Relaxed structures: P6222 NbSi2(10-10) on F-43m BeS(110)

1 cell of NbSi2(10-10) on 2 of BeS(110), with [1-210] along [001]; the film is strained by +4.6% and +1.7% in the plane and −1.1% along its normal. The learned potential PET-MAD placed the film on the substrate, for up to three pairs of terminations. DFT then relaxed up to 6 Å on each side of the interface, with the rest of the substrate held and the rest of the film rigid, and the same atoms of each slab alone.

The interface (22 Be, 9 Nb, 22 S and 18 Si atoms), relaxed in r2SCAN+rVV10:
71
Lattice="0 4.8647 0 -6.8798 0 0 0 0 43.2" pbc="T T F"
S -5.162 3.59 6.719
S -1.722 3.59 6.719
Be -3.442 4.526 7.21
Be -0.002 4.526 7.21
S -6.878 1.22 8.527
S -3.438 1.22 8.527
Be -5.158 2.434 8.469
Be -1.718 2.434 8.469
S -5.159 3.641 10.225
S -1.72 3.641 10.225
Be -6.879 4.861 10.255
Be -3.439 4.861 10.255
S -3.44 1.216 11.948
S 0 1.216 11.948
Be -5.16 2.432 11.948
Be -1.72 2.432 11.948
Be -3.44 0 13.668
Be 0 0 13.668
S -5.16 3.648 13.668
S -1.72 3.648 13.668
S -3.44 1.216 15.388
S 0 1.216 15.388
Be -5.16 2.432 15.388
Be -1.72 2.432 15.388
Be -3.44 0 17.108
Be 0 0 17.108
S -5.16 3.648 17.108
S -1.72 3.648 17.108
S -3.44 1.216 18.828
S 0 1.216 18.828
Be -5.16 2.432 18.828
Be -1.72 2.432 18.828
Be -3.441 0.003 20.55
S -1.716 3.663 20.507
Be -6.867 0.001 20.551
S -5.152 3.649 20.551
Be -1.718 2.422 22.179
S -6.861 1.246 22.281
S -3.429 1.218 22.278
Be -5.132 2.433 22.269
S -1.707 3.631 23.824
Be -0.049 0 23.989
S -5.157 3.706 23.97
Be -3.312 0.083 24.053
Nb -0.357 2.41 25.571
Si -2.513 1.109 26.055
Si -4.965 3.391 26.391
Si -0.258 0.005 26.559
Nb -4.775 1.006 27.463
Nb -2.439 3.464 27.452
Si -0.192 2.265 28.253
Si -2.462 1.112 28.819
Si -4.774 3.417 28.902
Nb -0.197 4.701 29.512
Si -4.755 1.086 30.141
Si -2.466 3.412 30.148
Si -0.176 2.257 30.827
Nb -2.465 1.042 31.55
Nb -4.778 3.474 31.551
Si -0.181 4.696 32.321
Si -4.792 0.984 32.918
Si -2.447 3.537 32.917
Nb -0.179 2.26 33.561
Si -4.7 3.537 34.15
Si -2.537 0.993 34.151
Si -0.183 4.694 34.979
Nb -4.783 1.071 35.613
Nb -2.456 3.428 35.612
Si -0.178 2.253 36.27
Si -2.24 0.899 36.595
Si -4.986 3.594 36.601

The strained slab of P6222 NbSi2(10-10) alone (9 Nb and 18 Si atoms), relaxed in r2SCAN+rVV10:
27
Lattice="0 4.8647 0 -6.8798 0 0 0 0 24" pbc="T T F"
Nb -0.155 2.298 6.535
Si -2.351 1.172 7.032
Si -4.837 3.421 7.03
Si -0.155 4.73 7.547
Nb -4.747 1.044 8.275
Nb -2.443 3.551 8.274
Si -0.155 2.297 9.114
Si -2.435 1.155 9.67
Si -4.755 3.44 9.669
Nb -0.155 4.729 10.354
Si -4.729 1.129 10.976
Si -2.461 3.464 10.976
Si -0.155 2.297 11.679
Nb -2.439 1.081 12.393
Nb -4.752 3.512 12.395
Si -0.154 4.734 13.164
Si -4.765 1.022 13.761
Si -2.42 3.575 13.76
Nb -0.153 2.298 14.404
Si -2.511 1.031 14.995
Si -4.674 3.575 14.993
Si -0.157 4.732 15.823
Nb -4.756 1.109 16.456
Nb -2.43 3.466 16.455
Si -0.152 2.291 17.113
Si -2.214 0.937 17.438
Si -4.959 3.632 17.444

The interface (22 Be, 9 Nb, 22 S and 18 Si atoms), relaxed in r2SCAN+rVV10:
71
Lattice="0 4.8647 0 -6.8798 0 0 0 0 44.8" pbc="T T F"
S -5.162 3.59 7.265
S -1.722 3.59 7.265
Be -3.442 4.526 7.756
Be -0.002 4.526 7.756
Be -5.158 2.434 9.015
Be -1.718 2.434 9.015
S -6.878 1.22 9.073
S -3.438 1.22 9.073
S -5.159 3.641 10.771
S -1.72 3.641 10.771
Be -6.879 4.861 10.801
Be -3.439 4.861 10.801
S -3.44 1.216 12.494
S 0 1.216 12.494
Be -5.16 2.432 12.494
Be -1.72 2.432 12.494
Be -3.44 0 14.214
Be 0 0 14.214
S -5.16 3.648 14.214
S -1.72 3.648 14.214
S -3.44 1.216 15.934
S 0 1.216 15.934
Be -5.16 2.432 15.934
Be -1.72 2.432 15.934
Be -3.44 0 17.654
Be 0 0 17.654
S -5.16 3.648 17.654
S -1.72 3.648 17.654
S -3.44 1.216 19.374
S 0 1.216 19.374
Be -5.16 2.432 19.374
Be -1.72 2.432 19.374
Be -3.44 0.004 21.088
S -5.154 3.648 21.099
S -1.72 3.653 21.082
Be -6.873 4.858 21.073
S -6.868 1.246 22.768
S -3.439 1.216 22.809
Be -5.155 2.44 22.833
Be -1.718 2.427 22.794
Be -0.021 4.79 24.319
S -1.686 3.607 24.503
Be -3.402 4.834 24.487
S -5.17 3.652 24.572
Si -0.761 1.062 26.301
Si -3.185 1.267 26.439
Nb -6.612 3.582 26.767
Si -4.398 4.63 27.718
Si -1.823 2.569 27.855
Si -6.399 1.105 28.262
Nb -1.921 0.054 28.864
Nb -4.242 2.327 28.858
Si -6.534 3.586 29.628
Si -1.946 2.47 30.342
Si -4.239 4.746 30.294
Nb -6.539 1.171 30.914
Si -4.24 2.452 31.595
Si -1.952 4.76 31.595
Si -6.539 3.604 32.238
Nb -1.939 2.393 32.98
Nb -4.26 4.818 32.981
Si -6.539 1.174 33.739
Si -1.957 0.021 34.347
Si -4.238 2.324 34.35
Nb -6.538 3.603 34.968
Si -4.283 0.051 35.778
Si -1.915 2.295 35.776
Si -6.54 1.174 36.332
Nb -4.3 2.484 36.943
Nb -1.897 4.727 36.942
Si -6.542 3.596 37.635

The strained slab of P6222 NbSi2(10-10) alone (9 Nb and 18 Si atoms), relaxed in r2SCAN+rVV10:
27
Lattice="0 4.8647 0 -6.8798 0 0 0 0 25.6" pbc="T T F"
Si -4.183 3.16 6.968
Si -1.98 4.103 6.967
Nb -6.521 3.632 7.942
Si -4.297 0.054 8.578
Si -1.866 2.345 8.577
Si -6.521 1.2 9.059
Nb -4.241 2.449 9.775
Nb -1.922 4.815 9.775
Si -6.521 3.632 10.605
Si -1.935 2.466 11.222
Si -4.227 4.798 11.223
Nb -6.521 1.2 11.834
Si -4.224 2.479 12.518
Si -1.936 4.787 12.519
Si -6.523 3.631 13.162
Nb -1.923 2.42 13.904
Nb -4.244 4.845 13.905
Si -6.523 1.201 14.663
Si -1.941 0.049 15.271
Si -4.222 2.351 15.274
Nb -6.522 3.631 15.892
Si -4.267 0.078 16.701
Si -1.899 2.322 16.7
Si -6.524 1.201 17.256
Nb -4.284 2.511 17.866
Nb -1.881 4.754 17.865
Si -6.526 3.623 18.558

The interface (22 Be, 9 Nb, 22 S and 18 Si atoms), relaxed in r2SCAN+rVV10:
71
Lattice="0 4.8647 0 -6.8798 0 0 0 0 43.2" pbc="T T F"
S -5.162 3.59 6.613
S -1.722 3.59 6.613
Be -3.442 4.526 7.104
Be -0.002 4.526 7.104
S -6.878 1.22 8.421
S -3.438 1.22 8.421
Be -5.158 2.434 8.363
Be -1.718 2.434 8.363
S -5.159 3.641 10.119
S -1.72 3.641 10.119
Be -6.879 4.861 10.149
Be -3.439 4.861 10.149
S -3.44 1.216 11.842
S 0 1.216 11.842
Be -5.16 2.432 11.842
Be -1.72 2.432 11.842
Be -3.44 0 13.562
Be 0 0 13.562
S -5.16 3.648 13.562
S -1.72 3.648 13.562
S -3.44 1.216 15.282
S 0 1.216 15.282
Be -5.16 2.432 15.282
Be -1.72 2.432 15.282
Be -3.44 0 17.002
Be 0 0 17.002
S -5.16 3.648 17.002
S -1.72 3.648 17.002
S -3.44 1.216 18.722
S 0 1.216 18.722
Be -5.16 2.432 18.722
Be -1.72 2.432 18.722
Be -3.455 0.001 20.438
Be -0.006 0.002 20.442
S -5.172 3.652 20.439
S -1.728 3.653 20.412
S -3.472 1.232 22.148
Be -5.183 2.429 22.144
Be -1.738 2.399 22.085
S -0.012 1.216 22.173
S -1.764 3.712 23.697
Be -3.501 4.861 23.837
Be -0.009 0.029 23.924
S -5.201 3.592 23.913
Si -4.839 0.57 25.704
Si -2.119 3.068 25.832
Si -0.168 1.538 25.98
Nb -4.864 3.013 26.697
Nb -2.543 0.58 26.771
Si -0.273 4.099 27.463
Si -4.866 0.414 28.184
Si -2.671 2.987 28.246
Nb -0.283 1.683 28.771
Si -2.584 0.45 29.459
Si -4.91 2.968 29.454
Si -0.306 4.145 30.092
Nb -4.891 0.489 30.843
Nb -2.578 2.922 30.841
Si -0.293 1.709 31.59
Si -2.587 0.558 32.237
Si -4.879 2.856 32.238
Nb -0.293 4.139 32.862
Si -4.866 0.538 33.538
Si -2.602 2.878 33.539
Si -0.296 1.707 34.106
Nb -2.562 0.497 34.925
Nb -4.91 2.908 34.926
Si -0.294 4.139 35.68
Si -4.945 0.555 36.182
Si -2.506 2.849 36.173
Nb -0.286 1.707 36.684

The strained slab of P6222 NbSi2(10-10) alone (9 Nb and 18 Si atoms), relaxed in r2SCAN+rVV10:
27
Lattice="0 4.8647 0 -6.8798 0 0 0 0 24" pbc="T T F"
Si -5.165 0.395 6.49
Si -2.393 3.025 6.488
Si -0.339 1.71 6.919
Nb -2.631 0.507 7.52
Nb -4.925 2.912 7.52
Si -0.338 4.142 8.261
Si -4.905 0.432 8.949
Si -2.651 2.987 8.948
Nb -0.338 1.71 9.611
Si -2.619 0.443 10.203
Si -4.936 2.977 10.203
Si -0.338 4.142 10.871
Nb -4.934 0.493 11.607
Nb -2.621 2.926 11.606
Si -0.336 1.713 12.354
Si -2.63 0.562 13.001
Si -4.922 2.86 13.002
Nb -0.336 4.143 13.627
Si -4.909 0.542 14.303
Si -2.645 2.882 14.303
Si -0.339 1.711 14.87
Nb -2.604 0.501 15.689
Nb -4.953 2.912 15.691
Si -0.338 4.143 16.444
Si -4.988 0.559 16.947
Si -2.549 2.853 16.937
Nb -0.329 1.711 17.448
